Relaxed structures from a DFT study of interstitial H in amorphous InGaZnO4 of low density (5.53 g/cm³)

They can include metastable forms and reference structures, such as a clean host or a free molecule. Learned potentials proposed many of the starting structures, and made any amorphous part.

A periodic cell (24 Ga, 1 H, 24 In, 96 O and 24 Zn atoms, charge -1), relaxed in HSE06:
169
Lattice="13.1285 0 0 0 13.1285 0 0 0 13.1285" pbc="T T T"
O 7.535 0.145 0.092
O 2.643 2.155 0.079
Zn 6.179 3.595 0.135
O 1.565 12.028 0.098
O 1.336 7.562 0.335
Zn 0.023 10.708 0.323
O 11.249 11.58 0.341
In 5.327 9.931 0.4
O 0.494 4.285 0.579
Ga 5.856 0.418 0.683
Zn 1.263 0.851 0.724
O 3.093 5.252 0.653
In 10.021 6.563 0.725
O 6.016 8.072 0.724
O 3.298 9.734 0.778
Zn 9.935 10.07 0.82
O 10.817 8.48 1.05
O 12.593 1.201 1.059
O 5.075 11.89 1.051
Zn 9.476 2.859 1.204
O 5.92 5.256 1.156
Zn 0.416 6.097 1.246
O 10.632 4.535 1.292
O 8.189 10.709 1.258
Ga 2.058 8.662 1.62
In 3.084 11.695 1.635
Zn 3.739 1.904 1.991
O 0.522 9.781 2.045
Ga 4.268 5.138 2.063
O 2.433 0.441 2.292
O 5.593 1.187 2.334
O 8.773 6.662 2.336
In 6.7 7.025 2.441
Zn 12.105 8.55 2.39
Zn 11.948 1.719 2.861
O 9.973 2.172 2.927
O 3.872 3.559 2.926
O 12.65 6.58 2.889
Zn 11.475 4.769 3.16
O 4.724 6.503 3.223
O 2.272 7.811 3.187
In 7.75 10.807 3.252
O 12.76 3.402 3.416
O 7.171 8.858 3.508
O 3.107 10.727 3.451
H 12.614 0.463 3.731
O 5.917 11.632 3.843
Zn 1.21 0.348 3.904
Ga 6.011 0.379 3.929
Zn 1.304 10.249 4.051
O 11.115 8.254 4.175
In 9.36 6.929 4.289
Ga 3.641 7.537 4.317
O 7.795 0.445 4.365
Ga 8.995 1.878 4.424
O 7.239 6.363 4.468
Ga 12.756 7.346 4.601
Ga 4.474 10.737 4.649
O 9.304 11.017 4.566
O 1.833 1.886 4.832
O 10.579 5.359 4.816
Ga 0.624 3.252 4.924
O 4.693 1.073 4.99
In 3.633 3.01 4.967
O 4.698 8.921 5.006
O 1.183 11.922 5.027
O 0.603 8.816 5.092
O 8.062 3.237 5.296
Ga 6.996 4.799 5.279
Zn 10.276 9.573 5.343
O 2.021 4.404 5.364
In 6.733 8.523 5.508
O 5.287 4.284 5.643
Zn 9.047 12.524 5.706
O 9.997 1.083 5.778
O 13.081 6.25 6.032
O 3.174 6.869 6.037
O 8.818 8.162 5.96
O 12.515 3.274 6.294
O 4.366 11.564 6.28
Ga 1.706 5.801 6.449
Ga 4.211 0.396 6.643
O 6.981 10.414 6.612
In 11.414 5.023 6.749
Zn 0.328 9.455 6.827
O 11.44 9.871 6.84
Ga 1.217 12.353 6.8
In 11.558 1.622 7.022
O 7.746 5.176 6.962
O 3.962 2.469 7.155
Ga 8.319 3.431 7.215
O 12.617 12.952 7.162
Ga 5.248 3.756 7.412
O 6.309 7.68 7.397
O 2.573 0.251 7.483
Ga 5.695 11.364 7.643
O 10.064 3.424 7.654
In 4.405 7.062 7.749
O 9.323 11.913 7.68
O 10.548 6.693 7.829
In 8.335 6.975 7.78
O 1.355 10.773 7.754
Zn 11.346 11.663 7.753
O 5.584 0.087 7.878
Ga 8.323 10.319 7.878
O 6.755 2.873 8.005
O 1.665 5.72 8.321
O 4.676 5.127 8.498
In 11.155 8.646 8.527
Zn 2.721 1.909 8.572
O 0.157 8.504 8.631
O 3.06 8.224 8.784
O 9.016 8.861 8.757
Zn 2.918 10.244 8.791
O 0.987 2.53 8.864
O 11.965 4.82 8.967
O 11.364 1.302 9.075
O 4.748 10.697 9.132
Zn 5.978 1.554 9.182
Ga 1.486 7.363 9.178
O 7.217 11.019 9.178
O 11.599 10.626 9.42
Zn 8.406 12.6 9.414
Ga 10.678 5.979 9.699
O 8.762 6.133 9.712
In 10.693 3.097 9.77
In 0.74 4.35 9.764
Zn 0.329 10.177 9.876
O 4.273 2.417 10.095
Zn 6.06 9.556 10.055
In 0.023 1.212 10.214
O 8.694 2.796 10.274
O 6.944 0.429 10.383
In 4.326 4.62 10.486
O 11.06 7.635 10.501
O 2.015 10.729 10.494
Zn 5.5 12.162 10.541
O 6.735 7.981 10.741
O 1.941 0.769 10.897
O 0.889 6.861 10.852
In 8.796 8.033 10.941
O 12.577 3.081 11.094
O 9.335 12.504 11.134
O 2.326 4.332 11.191
O 10.441 4.736 11.191
In 8.309 4.626 11.312
O 4.167 6.563 11.324
In 11.015 11.143 11.313
O 6.195 4.695 11.486
Ga 2.3 12.181 11.488
O 12.324 12.885 11.47
Ga 3.704 1.523 11.673
O 4.072 12.8 11.665
In 8.421 1.404 11.804
Ga 12.598 7.729 11.802
O 12.687 9.592 11.841
O 6.155 10.671 11.776
O 9.362 9.834 11.887
Zn 2.527 6.695 12.225
In 6.032 6.697 12.295
O 8.441 6.525 12.448
In 7.993 11.419 12.395
In 11.828 4.135 12.724
O 10.265 1.68 12.847
O 5.21 1.915 12.871
O 11.974 6.386 12.907
Ga 11.488 0.334 13.044
O 8.065 3.226 13.034
Ga 2.109 3.912 13.013

A periodic cell (24 Ga, 24 In, 96 O and 24 Zn atoms), relaxed in r2SCAN:
168
Lattice="13.1285 0 0 0 13.1285 0 0 0 13.1285" pbc="T T T"
O 7.699 0.181 0.124
Zn 6.179 3.584 0.128
O 1.565 12.035 0.083
O 1.438 7.531 0.348
Zn 0.011 10.717 0.31
O 11.162 11.549 0.344
In 5.615 9.946 0.528
O 0.464 4.253 0.594
O 3.119 5.188 0.569
In 10.016 6.553 0.714
O 6.046 7.996 0.723
Ga 6.036 0.441 0.773
Zn 1.289 0.834 0.843
O 3.485 9.738 0.816
Zn 9.82 10.026 0.756
O 10.754 8.483 1.089
O 7.983 10.588 1.149
O 5.259 11.923 1.09
Zn 9.398 2.946 1.217
O 5.924 5.213 1.167
Zn 0.398 6.111 1.175
O 10.664 4.521 1.311
O 12.607 0.863 1.361
Ga 2.13 8.714 1.547
In 3.225 11.713 1.478
Zn 3.978 1.952 1.818
Ga 4.245 5.107 2.02
O 0.543 9.78 1.974
O 2.696 0.494 2.19
O 8.757 6.532 2.325
O 5.83 1.257 2.406
In 6.687 6.943 2.432
Zn 12.126 8.581 2.352
Zn 11.763 1.958 2.637
O 9.857 2.153 2.891
O 3.879 3.526 2.88
O 12.708 6.584 2.869
Zn 11.539 4.851 3.155
O 4.637 6.505 3.168
In 7.781 10.762 3.22
O 2.335 8.218 3.273
O 12.723 3.358 3.428
O 7.221 8.801 3.478
O 3.11 11.121 3.501
O 5.975 11.609 3.856
Zn 2.112 0.047 4.019
Ga 6.048 0.352 3.979
Zn 1.407 10.17 4
O 11.093 8.242 4.125
In 9.331 6.928 4.263
Ga 3.652 7.563 4.312
O 7.797 0.432 4.514
Ga 8.991 1.865 4.467
O 7.19 6.342 4.477
O 9.347 11.02 4.506
Ga 12.719 7.353 4.597
Ga 4.501 10.78 4.651
O 1.852 1.788 4.753
O 10.591 5.366 4.789
O 4.584 0.951 4.934
In 3.636 2.969 4.919
Ga 0.633 3.14 4.913
O 4.71 8.96 4.962
O 1.109 11.899 5.008
O 0.538 8.841 5.073
O 8.075 3.223 5.333
O 2.008 4.336 5.331
Ga 6.986 4.768 5.288
Zn 10.286 9.569 5.305
In 6.731 8.535 5.494
O 5.28 4.204 5.63
O 10.122 1.025 5.678
Zn 9.068 12.496 5.705
O 8.82 8.164 5.946
O 13.087 6.232 6
O 3.178 6.842 5.996
O 12.533 3.246 6.279
O 4.378 11.544 6.315
Ga 1.71 5.761 6.403
O 7.003 10.423 6.593
Ga 4.221 0.389 6.683
In 11.422 5.006 6.717
Zn 0.32 9.453 6.804
O 11.421 9.889 6.811
Ga 1.192 12.325 6.791
In 11.564 1.609 7.043
O 7.709 5.156 6.982
O 3.943 2.39 7.168
O 12.63 12.945 7.216
Ga 8.306 3.423 7.261
Ga 5.226 3.687 7.41
O 6.294 7.689 7.384
O 2.565 0.192 7.478
O 10.07 3.39 7.634
In 4.397 7.028 7.748
Ga 5.726 11.361 7.665
Zn 11.327 11.671 7.736
O 9.322 11.931 7.664
O 10.539 6.68 7.795
In 8.316 6.973 7.757
O 1.335 10.751 7.775
O 5.622 0.091 7.888
Ga 8.338 10.316 7.867
O 6.745 2.84 8.04
O 1.683 5.713 8.281
O 4.664 5.079 8.472
In 11.148 8.641 8.488
Zn 2.693 1.792 8.636
O 0.142 8.482 8.591
O 3.054 8.231 8.748
O 9.015 8.852 8.748
O 0.955 2.496 8.789
Zn 2.935 10.241 8.775
O 11.965 4.81 8.929
O 11.32 1.245 9.1
Ga 1.484 7.359 9.147
Zn 5.999 1.521 9.234
O 4.746 10.724 9.161
O 7.232 11.015 9.172
O 11.61 10.631 9.393
Zn 8.394 12.623 9.384
In 10.72 3.093 9.748
In 0.751 4.325 9.697
Ga 10.676 5.973 9.66
O 8.757 6.113 9.683
Zn 0.35 10.204 9.771
O 4.304 2.375 10.144
Zn 6.037 9.55 10.056
In 0.017 1.169 10.184
O 8.704 2.784 10.236
O 6.938 0.386 10.456
In 4.318 4.583 10.469
O 11.048 7.63 10.475
O 2.019 10.657 10.501
Zn 5.446 12.149 10.589
O 1.997 0.687 10.665
O 6.726 7.964 10.692
O 0.888 6.877 10.833
In 8.79 8.035 10.911
O 12.605 3.062 11.066
O 2.301 4.343 11.143
O 9.401 12.562 11.078
O 10.444 4.737 11.171
O 4.168 6.555 11.246
In 8.297 4.632 11.265
In 11.056 11.14 11.302
Ga 2.268 12.151 11.45
O 6.185 4.658 11.486
O 12.386 12.886 11.557
Ga 3.675 1.478 11.684
Ga 12.57 7.74 11.738
In 8.553 1.415 11.794
O 12.668 9.598 11.841
O 9.358 9.854 11.84
O 6.167 10.664 11.763
O 4.037 12.765 11.758
Zn 2.543 6.681 12.165
In 6.018 6.688 12.255
In 8.003 11.475 12.275
O 8.436 6.519 12.423
In 11.805 4.104 12.693
O 10.422 1.77 12.905
O 11.989 6.407 12.895
O 8.07 3.22 12.999
Ga 2.057 3.893 12.951
Ga 11.507 0.288 13.126
O 5.121 1.901 13.061
O 2.502 2.109 13.064

A periodic cell (24 Ga, 1 H, 24 In, 96 O and 24 Zn atoms, charge +1), relaxed in r2SCAN:
169
Lattice="13.1285 0 0 0 13.1285 0 0 0 13.1285" pbc="T T T"
Ga 11.53 0.306 0.04
O 2.835 2.268 0.114
Zn 6.172 3.564 0.114
O 1.652 11.839 0.07
O 7.713 0.129 0.182
O 1.285 7.593 0.296
Zn 0.002 10.707 0.342
Zn 1.486 0.731 0.376
O 11.212 11.562 0.404
In 5.578 9.907 0.507
Ga 6.004 0.41 0.709
O 0.436 4.037 0.698
O 2.833 5.358 0.811
In 10.035 6.49 0.781
O 6.102 7.989 0.75
Zn 9.84 9.982 0.803
O 3.486 9.658 0.871
O 10.815 8.438 1.014
O 5.202 11.897 1.019
O 12.873 1.014 1.087
O 5.815 5.201 1.113
Zn 9.355 2.863 1.229
O 8.026 10.562 1.189
O 10.623 4.453 1.31
Zn 0.456 6.003 1.28
Ga 2.064 8.678 1.556
In 3.207 11.63 1.562
Zn 3.861 1.941 1.913
Zn 12.98 2.589 2.016
O 0.55 9.822 2.014
O 2.603 0.443 2.098
Ga 4.192 5.156 2.059
O 5.697 1.24 2.327
Zn 12.149 8.547 2.326
O 8.757 6.518 2.377
In 6.693 6.958 2.476
O 12.902 6.796 2.845
O 3.854 3.564 2.912
O 9.622 2.637 3.082
O 4.656 6.524 3.209
In 7.764 10.771 3.237
O 2.359 8.259 3.289
Zn 10.852 4.163 3.391
O 12.704 3.554 3.522
O 7.202 8.813 3.513
O 3.047 11.155 3.596
O 5.915 11.603 3.81
Zn 1.952 0.102 3.892
Ga 5.98 0.348 3.905
Zn 1.356 10.159 3.985
O 11.08 8.196 4.163
In 9.342 6.913 4.318
Ga 3.652 7.589 4.335
O 7.742 0.399 4.411
Ga 8.836 1.896 4.509
O 7.195 6.359 4.522
O 9.328 10.995 4.542
O 1.822 1.853 4.637
Ga 12.761 7.356 4.579
Ga 4.482 10.779 4.675
O 4.59 1.001 4.923
In 3.642 3.015 4.937
O 10.423 5.252 4.926
O 0.947 11.992 4.943
Ga 0.616 3.188 4.979
O 4.702 8.975 5.026
O 0.522 8.87 5.112
Zn 10.285 9.54 5.334
Ga 6.978 4.796 5.35
O 7.909 3.166 5.49
O 2.013 4.316 5.46
In 6.738 8.544 5.525
O 9.981 1.013 5.688
O 5.24 4.318 5.672
Zn 8.97 12.47 5.699
H 12.453 12.599 5.867
O 13.073 6.236 6.005
O 3.148 6.878 6.019
O 8.816 8.168 6
O 12.516 3.237 6.339
O 4.346 11.59 6.32
Ga 1.695 5.792 6.444
O 7.003 10.465 6.595
Ga 4.254 0.426 6.667
Ga 1.367 12.29 6.7
In 11.43 5.04 6.77
Zn 0.277 9.446 6.849
O 12.494 12.862 6.813
O 11.397 9.897 6.862
In 11.384 1.676 7.005
O 3.996 2.433 7.12
O 7.686 5.186 7.053
O 2.547 0.307 7.435
Ga 8.255 3.448 7.365
Ga 5.231 3.773 7.438
O 6.293 7.74 7.436
O 10.037 3.363 7.677
In 4.393 7.071 7.742
O 1.4 10.763 7.656
Ga 5.703 11.361 7.664
O 9.29 11.951 7.688
In 8.318 6.998 7.811
Zn 11.25 11.648 7.811
O 5.601 0.098 7.913
O 10.557 6.7 7.854
Ga 8.313 10.321 7.899
O 6.692 2.927 8.173
O 1.633 5.708 8.316
Zn 2.754 1.996 8.521
O 4.586 5.125 8.499
In 11.142 8.652 8.564
O 0.149 8.53 8.653
Zn 2.921 10.208 8.729
O 3.038 8.211 8.797
O 9.011 8.879 8.801
O 11.467 1.195 9.024
O 1.04 2.483 8.968
O 11.958 4.777 8.952
O 4.745 10.637 9.115
Ga 1.463 7.352 9.176
O 7.199 11.033 9.194
Zn 5.964 1.535 9.271
O 11.626 10.664 9.437
Zn 8.389 12.637 9.398
Ga 10.682 5.964 9.704
O 8.762 6.113 9.715
In 10.747 3.031 9.763
In 0.734 4.364 9.784
Zn 6.032 9.487 10.046
Zn 0.306 10.101 9.985
O 4.226 2.398 10.09
O 8.748 2.725 10.239
In 0.066 1.178 10.307
O 6.959 0.407 10.443
O 2.007 10.741 10.392
In 4.301 4.611 10.494
O 11.065 7.609 10.547
Zn 5.549 12.092 10.519
O 6.738 7.928 10.73
O 0.86 6.823 10.845
In 8.803 8.004 10.985
O 12.57 3.058 11.102
O 9.374 12.537 11.098
O 2.288 4.363 11.241
O 10.43 4.706 11.162
O 1.861 0.771 11.321
In 8.297 4.596 11.261
In 11.023 11.156 11.347
O 4.148 6.53 11.378
O 6.185 4.651 11.459
Ga 2.37 12.09 11.479
O 4.098 12.773 11.56
O 12.326 12.877 11.555
Ga 3.792 1.503 11.699
In 8.503 1.384 11.823
O 6.183 10.617 11.758
Ga 12.605 7.692 11.87
O 12.681 9.572 11.858
O 9.376 9.838 11.885
Zn 2.497 6.737 12.207
In 6.044 6.654 12.304
In 8.004 11.434 12.326
O 8.455 6.471 12.47
In 11.741 4.097 12.704
O 5.348 1.83 12.804
O 10.378 1.722 12.969
O 8.061 3.203 12.979
Ga 2.105 3.931 13.036
O 12.036 6.285 12.95

A periodic cell (24 Ga, 1 H, 24 In, 96 O and 24 Zn atoms, charge +1), relaxed in HSE06:
169
Lattice="13.1285 0 0 0 13.1285 0 0 0 13.1285" pbc="T T T"
Ga 11.529 0.293 0.045
O 2.798 2.27 0.096
Zn 6.19 3.566 0.116
O 1.667 11.837 0.066
O 7.676 0.117 0.152
O 1.317 7.58 0.319
Zn 0.019 10.699 0.336
Zn 1.48 0.719 0.379
O 11.237 11.551 0.394
In 5.524 9.89 0.469
Ga 5.988 0.39 0.716
O 0.437 4.068 0.677
O 6.106 8 0.749
O 2.862 5.334 0.804
In 10.018 6.496 0.796
Zn 9.883 9.998 0.807
O 3.466 9.665 0.869
O 5.19 11.871 1.015
O 12.865 1.023 1.077
O 5.828 5.21 1.119
O 10.794 8.422 1.054
Zn 9.384 2.853 1.213
O 8.084 10.587 1.213
O 10.636 4.458 1.277
Zn 0.465 6.025 1.286
Ga 2.064 8.677 1.574
In 3.206 11.63 1.573
Zn 3.872 1.942 1.893
Zn 12.977 2.622 1.975
O 0.55 9.815 2.013
O 2.608 0.439 2.092
Ga 4.208 5.148 2.06
O 5.695 1.206 2.336
Zn 12.15 8.536 2.337
O 8.747 6.521 2.388
In 6.69 6.967 2.48
O 3.878 3.557 2.916
O 12.921 6.8 2.862
O 9.606 2.654 3.082
O 4.656 6.527 3.203
In 7.761 10.746 3.236
O 2.376 8.274 3.301
Zn 10.854 4.149 3.402
O 12.7 3.529 3.52
O 7.186 8.807 3.526
O 3.057 11.153 3.596
O 5.935 11.601 3.821
Zn 1.938 0.117 3.884
Ga 5.989 0.345 3.919
Zn 1.354 10.161 3.988
O 11.069 8.173 4.176
In 9.334 6.895 4.326
Ga 3.662 7.589 4.338
O 7.741 0.422 4.433
Ga 8.837 1.909 4.512
O 7.192 6.348 4.515
O 9.312 10.987 4.542
O 1.83 1.863 4.635
Ga 12.754 7.356 4.59
Ga 4.492 10.776 4.671
O 4.608 1.012 4.937
In 3.645 3.013 4.936
O 10.432 5.255 4.931
O 0.945 12.001 4.942
Ga 0.617 3.188 4.974
O 4.709 8.974 5.027
O 0.508 8.871 5.112
Zn 10.275 9.528 5.328
Ga 6.968 4.798 5.355
O 7.915 3.181 5.488
O 2.014 4.31 5.458
In 6.735 8.536 5.533
O 9.991 1.028 5.686
O 5.239 4.307 5.679
Zn 8.98 12.481 5.685
H 12.465 12.602 5.87
O 13.077 6.227 6.004
O 3.154 6.866 6.017
O 8.802 8.149 5.994
O 12.512 3.234 6.331
O 4.357 11.592 6.311
Ga 1.696 5.785 6.438
O 6.989 10.44 6.616
Ga 4.259 0.424 6.665
Ga 1.37 12.284 6.697
In 11.435 5.04 6.768
Zn 0.268 9.453 6.849
O 12.492 12.859 6.814
O 11.384 9.884 6.866
In 11.386 1.682 7.003
O 7.692 5.194 7.048
O 3.997 2.433 7.127
O 2.549 0.305 7.415
Ga 8.257 3.46 7.354
Ga 5.224 3.772 7.443
O 6.283 7.711 7.424
O 1.41 10.759 7.644
O 10.034 3.367 7.678
In 4.388 7.058 7.736
Ga 5.693 11.355 7.666
O 9.284 11.944 7.684
In 8.314 6.998 7.81
Zn 11.243 11.634 7.805
O 5.588 0.089 7.923
O 10.556 6.697 7.851
Ga 8.308 10.325 7.904
O 6.696 2.937 8.163
O 1.616 5.708 8.31
Zn 2.754 1.976 8.522
O 4.581 5.123 8.505
In 11.133 8.651 8.56
O 0.138 8.528 8.651
Zn 2.921 10.191 8.743
O 3.034 8.191 8.783
O 9.008 8.876 8.789
O 11.961 4.781 8.948
O 11.484 1.23 9.017
O 1.048 2.474 8.991
O 4.748 10.628 9.115
Ga 1.453 7.351 9.165
O 7.198 11.033 9.197
Zn 5.963 1.546 9.26
O 11.614 10.659 9.442
Zn 8.382 12.628 9.409
Ga 10.672 5.968 9.685
O 8.756 6.122 9.714
In 10.746 3.044 9.755
In 0.738 4.351 9.761
Zn 0.297 10.097 9.987
O 4.23 2.416 10.114
Zn 6.048 9.498 10.058
In 0.053 1.196 10.328
O 8.77 2.726 10.264
O 6.96 0.426 10.434
O 1.997 10.748 10.39
In 4.311 4.623 10.5
O 11.06 7.609 10.528
Zn 5.56 12.103 10.523
O 0.868 6.86 10.845
O 6.752 7.944 10.764
In 8.808 7.999 10.99
O 12.56 3.079 11.104
O 10.43 4.719 11.142
O 9.356 12.513 11.11
O 2.283 4.394 11.226
O 1.85 0.759 11.305
In 8.305 4.592 11.266
In 11.014 11.161 11.342
O 4.169 6.527 11.392
O 6.197 4.662 11.462
Ga 2.371 12.093 11.473
O 4.094 12.784 11.549
O 12.303 12.888 11.544
Ga 3.783 1.508 11.707
In 8.503 1.37 11.825
Ga 12.591 7.699 11.835
O 6.189 10.627 11.769
O 12.673 9.569 11.854
O 9.383 9.83 11.887
Zn 2.503 6.74 12.198
In 6.056 6.654 12.313
In 8.011 11.413 12.358
O 8.474 6.467 12.467
In 11.764 4.182 12.672
O 5.302 1.834 12.862
O 12.03 6.323 12.944
O 10.334 1.656 12.992
O 8.066 3.195 12.968
Ga 2.106 3.941 13.018

A periodic cell (24 Ga, 1 H, 24 In, 96 O and 24 Zn atoms, charge +1), relaxed in r2SCAN:
169
Lattice="13.1285 0 0 0 13.1285 0 0 0 13.1285" pbc="T T T"
Ga 11.528 0.3 0.031
O 1.666 11.838 0.036
O 2.844 2.269 0.11
Zn 6.18 3.568 0.134
O 7.721 0.138 0.191
Zn 1.473 0.735 0.328
O 1.277 7.588 0.287
Zn -0.001 10.719 0.341
O 11.208 11.558 0.406
In 5.577 9.925 0.515
Ga 6.012 0.417 0.715
O 0.447 4.032 0.694
O 2.84 5.36 0.794
In 10.041 6.487 0.796
O 6.085 8.002 0.775
Zn 9.824 9.978 0.814
O 3.48 9.67 0.856
O 10.81 8.439 1.013
O 5.177 11.919 1.004
O 12.875 1.003 1.08
O 5.813 5.203 1.131
Zn 9.37 2.858 1.246
O 8.011 10.57 1.201
O 10.639 4.447 1.317
Zn 0.456 5.999 1.276
Ga 2.066 8.68 1.54
In 3.19 11.636 1.57
Zn 3.856 1.937 1.901
Zn 12.975 2.585 1.996
O 0.543 9.806 1.992
O 2.566 0.463 2.091
Ga 4.183 5.168 2.061
O 5.687 1.254 2.326
Zn 12.145 8.535 2.329
O 8.751 6.522 2.384
In 6.688 6.968 2.494
O 12.859 6.759 2.833
O 3.808 3.567 2.899
O 9.68 2.61 3.09
O 4.656 6.513 3.232
O 2.352 8.217 3.256
In 7.757 10.786 3.256
Zn 10.882 4.16 3.394
O 12.742 3.535 3.518
O 7.18 8.827 3.524
O 3.031 11.138 3.593
Zn 1.79 0.097 3.804
O 5.901 11.623 3.803
Ga 6.014 0.366 3.901
Zn 1.292 10.154 3.96
O 11.076 8.184 4.161
In 9.341 6.906 4.327
Ga 3.64 7.6 4.335
O 7.785 0.384 4.365
Ga 8.866 1.889 4.515
O 7.191 6.36 4.532
Ga 12.743 7.311 4.572
O 9.324 10.974 4.558
Ga 4.465 10.789 4.67
O 0.764 11.952 4.724
O 1.82 1.796 4.776
In 3.67 3.039 4.919
O 10.434 5.246 4.921
O 4.687 1.084 4.958
Ga 0.608 3.189 5.001
O 4.685 8.985 5.039
O 0.544 8.797 5.091
Zn 10.3 9.531 5.341
Ga 6.976 4.796 5.352
O 7.912 3.174 5.457
O 2.026 4.296 5.463
In 6.73 8.551 5.537
O 5.237 4.308 5.684
Zn 9.062 12.466 5.699
O 9.941 1.05 5.779
O 13.064 6.182 5.995
O 3.143 6.864 6.013
O 8.809 8.158 6.005
H 2.062 1.119 6.223
O 4.392 11.632 6.308
O 12.511 3.201 6.353
Ga 1.69 5.782 6.44
Ga 1.005 12.214 6.515
Ga 4.259 0.417 6.64
O 6.989 10.456 6.615
In 11.41 4.998 6.781
Zn 0.293 9.371 6.834
O 2.332 0.417 6.899
O 11.423 9.853 6.861
In 11.474 1.566 7.043
O 7.664 5.164 7.067
O 12.552 12.894 7.15
O 3.978 2.406 7.163
Ga 8.278 3.427 7.332
Ga 5.251 3.75 7.442
O 6.285 7.718 7.434
O 1.52 10.726 7.403
O 10.048 3.377 7.673
In 4.386 7.056 7.735
Ga 5.69 11.346 7.691
O 9.311 11.917 7.705
In 8.313 6.985 7.812
Zn 11.302 11.625 7.792
O 10.549 6.69 7.856
Ga 8.304 10.322 7.915
O 5.41 0.071 8.057
O 6.709 2.858 8.112
O 1.637 5.691 8.314
O 4.591 5.099 8.5
In 11.132 8.644 8.564
Zn 2.895 10.2 8.634
Zn 2.85 2.185 8.669
O 0.162 8.533 8.657
O 3.033 8.197 8.793
O 8.99 8.871 8.81
O 1.071 2.46 8.945
O 11.963 4.791 8.959
O 11.395 1.253 9.114
O 4.721 10.57 9.099
Ga 1.462 7.337 9.175
O 7.171 11.066 9.191
Zn 6.004 1.54 9.295
Zn 8.438 12.629 9.405
O 11.594 10.612 9.453
Ga 10.682 5.974 9.708
O 8.76 6.121 9.729
In 10.708 3.072 9.76
In 0.725 4.353 9.789
Zn 0.28 10.077 10.015
O 4.265 2.43 10.12
Zn 5.992 9.466 10.06
O 1.947 10.867 10.24
In 0.037 1.165 10.278
O 8.707 2.762 10.257
O 6.996 0.408 10.447
In 4.319 4.657 10.514
Zn 5.568 12.094 10.493
O 11.07 7.611 10.555
O 0.862 6.808 10.844
O 6.737 7.933 10.752
In 8.803 8.011 10.988
O 12.603 3.07 11.102
O 9.384 12.54 11.12
O 2.308 4.356 11.226
O 10.432 4.715 11.172
O 1.856 0.797 11.305
In 8.297 4.615 11.287
O 4.156 6.567 11.388
In 11.019 11.149 11.351
Ga 2.362 12.108 11.436
O 6.186 4.668 11.487
O 4.097 12.781 11.506
O 12.344 12.858 11.561
Ga 3.807 1.503 11.712
In 8.511 1.397 11.828
O 6.179 10.624 11.759
Ga 12.613 7.682 11.879
O 12.702 9.561 11.867
O 9.366 9.84 11.897
Zn 2.498 6.744 12.207
In 6.052 6.67 12.332
In 8.001 11.442 12.333
O 8.455 6.481 12.487
In 11.748 4.089 12.7
O 5.36 1.832 12.802
O 10.391 1.731 12.963
O 8.068 3.208 13.007
Ga 2.11 3.931 13.022
O 12.036 6.278 12.954
